Relaxed surfaces of Ge5S6 (F-43m)

Miller indices refer to the conventional cell with roughly a = 10.6 Å. A slab's termination, or an adsorbate's site, needn't be the most stable one. Unless it was free, the lattice is the bulk crystal's, which may come from another functional.

A (111) slab (10 Ge and 12 S atoms), relaxed in r2SCAN with the first 11 atoms held:
22
Lattice="7.5039 0 0 -3.752 6.4986 0 0 0 23.6949" pbc="T T F"
Ge -1.744 3.325 9.798
Ge 1.744 3.325 9.798
Ge 0 6.346 9.798
S 0 2.19 10.601
Ge 3.752 2.166 10.618
S -1.856 5.404 10.601
S 1.856 5.404 10.601
Ge 3.752 2.166 13.077
S 1.896 1.095 13.698
S 5.608 1.095 13.698
S 3.752 4.309 13.698
Ge 0 4.332 6.986
S -1.859 3.259 7.561
S 1.859 3.259 7.561
S 0 6.479 7.561
Ge 1.998 1.154 15.94
Ge 5.506 1.154 15.94
Ge 3.752 4.191 15.94
S 3.752 0.022 16.73
S 1.895 3.238 16.73
S 5.609 3.238 16.73
Ge 0 0 16.803

A (110) slab (15 Ge and 18 S atoms), relaxed in r2SCAN:
33
Lattice="7.5039 0 0 0 10.6122 0 0 0 25.1154" pbc="T T F"
S 1.898 2.629 6.949
S 5.606 2.629 6.949
Ge 3.752 3.56 7.435
Ge 0 10.353 8.458
S 3.752 5.273 8.741
S 3.752 0.07 8.839
Ge 1.898 1.317 8.931
Ge 5.606 1.317 8.931
Ge 3.752 3.921 10.625
S 1.866 2.757 10.655
S 5.638 2.757 10.655
S 1.849 8.041 10.7
S 5.655 8.041 10.7
Ge 0 9.34 10.754
S 0 0.051 12.558
S 0 5.417 12.558
Ge 3.752 5.454 12.558
Ge 1.72 6.842 12.558
Ge 5.784 6.842 12.558
S 1.849 8.041 14.415
S 5.655 8.041 14.415
Ge 0 9.34 14.362
S 1.866 2.757 14.461
S 5.638 2.757 14.461
Ge 3.752 3.921 14.491
Ge 1.898 1.317 16.184
Ge 5.606 1.317 16.184
S 3.752 0.07 16.276
S 3.752 5.273 16.375
Ge 0 10.353 16.657
Ge 3.752 3.56 17.68
S 1.898 2.629 18.167
S 5.606 2.629 18.167

A (331) slab (25 Ge and 30 S atoms), relaxed in r2SCAN with the first 22 atoms held:
55
Lattice="7.5039 0 0 3.752 16.3545 0 0 0 27.4252" pbc="T T F"
Ge 5.496 11.711 11.648
Ge 9.512 11.711 11.648
Ge 3.752 3.383 11.819
S 1.896 2.157 11.994
S 5.608 2.157 11.994
Ge 7.504 10.329 11.974
S 3.752 10.357 11.967
Ge 3.752 14.512 12.78
S 3.752 5.137 13.198
S 5.608 13.337 13.171
S 9.4 13.337 13.171
Ge 2.008 1.382 14.083
Ge 5.496 1.382 14.083
Ge 7.504 9.408 14.254
Ge 0 0 14.408
S 3.752 0.028 14.402
S 5.648 8.182 14.428
S 9.36 8.182 14.428
Ge 3.752 4.183 15.215
S 1.896 3.008 15.606
S 5.608 3.008 15.606
S 7.504 11.162 15.632
S 1.857 6.295 7.16
S 5.646 6.295 7.16
Ge 7.504 7.311 7.401
S 7.504 9.287 8.264
Ge 3.752 3.857 9.348
Ge 1.855 5.499 9.402
Ge 5.648 5.5 9.402
Ge 3.751 13.701 9.379
S 7.503 4.269 9.606
S 5.614 12.469 9.552
S 9.392 12.469 9.552
Ge 7.504 8.427 10.416
S 1.888 7.312 10.729
S 5.615 7.313 10.729
S 3.751 15.46 10.759
Ge 1.747 7.405 16.531
Ge 5.758 7.405 16.531
Ge 3.752 15.338 16.648
S 7.505 6.045 16.826
Ge 3.753 6.012 16.869
S 5.64 14.204 16.879
S 9.368 14.204 16.879
Ge 7.504 10.262 17.7
S 5.652 9.029 18.039
S 9.357 9.03 18.039
S 7.504 0.738 18.161
Ge 5.607 13.204 18.893
Ge 9.402 13.204 18.893
S 3.753 12.014 19.271
Ge 7.504 11.771 19.7
Ge 3.752 15.735 19.835
S 5.61 14.941 20.514
S 9.399 14.941 20.514

A (210) slab (25 Ge and 30 S atoms), relaxed in r2SCAN with the first 26 atoms held:
55
Lattice="10.6122 0 0 -5.3061 11.8648 0 0 0 28.0865" pbc="T T F"
S 2.653 4.759 11.645
S 7.959 4.733 11.696
S -0.029 10.678 11.67
S 5.335 10.678 11.67
Ge -1.42 9.024 12.222
Ge 6.726 3.008 12.389
S 2.653 1.161 12.844
S 7.959 1.212 12.87
Ge 0 7.119 12.857
Ge -3.886 11.23 13.325
Ge -1.42 5.214 13.492
S -0.029 3.559 14.043
S 5.335 3.559 14.043
S -2.653 9.505 14.018
S 2.653 9.479 14.069
Ge 9.192 1.905 14.595
Ge 1.42 7.754 14.762
Ge 0 0 15.23
S 7.959 5.907 15.217
S 2.653 5.958 15.243
Ge 6.726 4.111 15.698
Ge 3.886 9.96 15.865
S 2.653 2.36 16.442
S 7.959 2.386 16.391
S 0.029 8.305 16.416
S 5.277 8.305 16.416
S 3.051 7.462 7.15
S 3.044 3.849 8.037
Ge 2.086 5.746 7.986
S 0.259 6.004 9.11
Ge 4.656 10.447 9.142
Ge 4.154 7.937 9.204
S 2.8 0.147 9.362
S 5.434 6.16 9.616
Ge -3.685 10.252 9.92
Ge 4.202 4.327 10.068
Ge 5.704 2.296 10.22
S -2.625 8.381 10.456
S 2.536 8.362 10.677
Ge 1.45 6.49 11.031
Ge 4.065 0.643 11.171
Ge 1.706 0.432 16.986
Ge 3.875 6.615 17.038
S -2.223 10.542 17.128
S 2.698 10.83 17.524
Ge 5.622 4.892 17.917
Ge 4.212 2.776 18.02
Ge 1.336 9.141 17.985
S 5.665 1.074 18.337
Ge -0.61 10.958 18.631
S 2.526 7.427 18.801
S 0.591 0.581 19.008
Ge 2.439 0.945 20.062
S 3.123 2.957 20.144
S -1.686 11.131 20.718
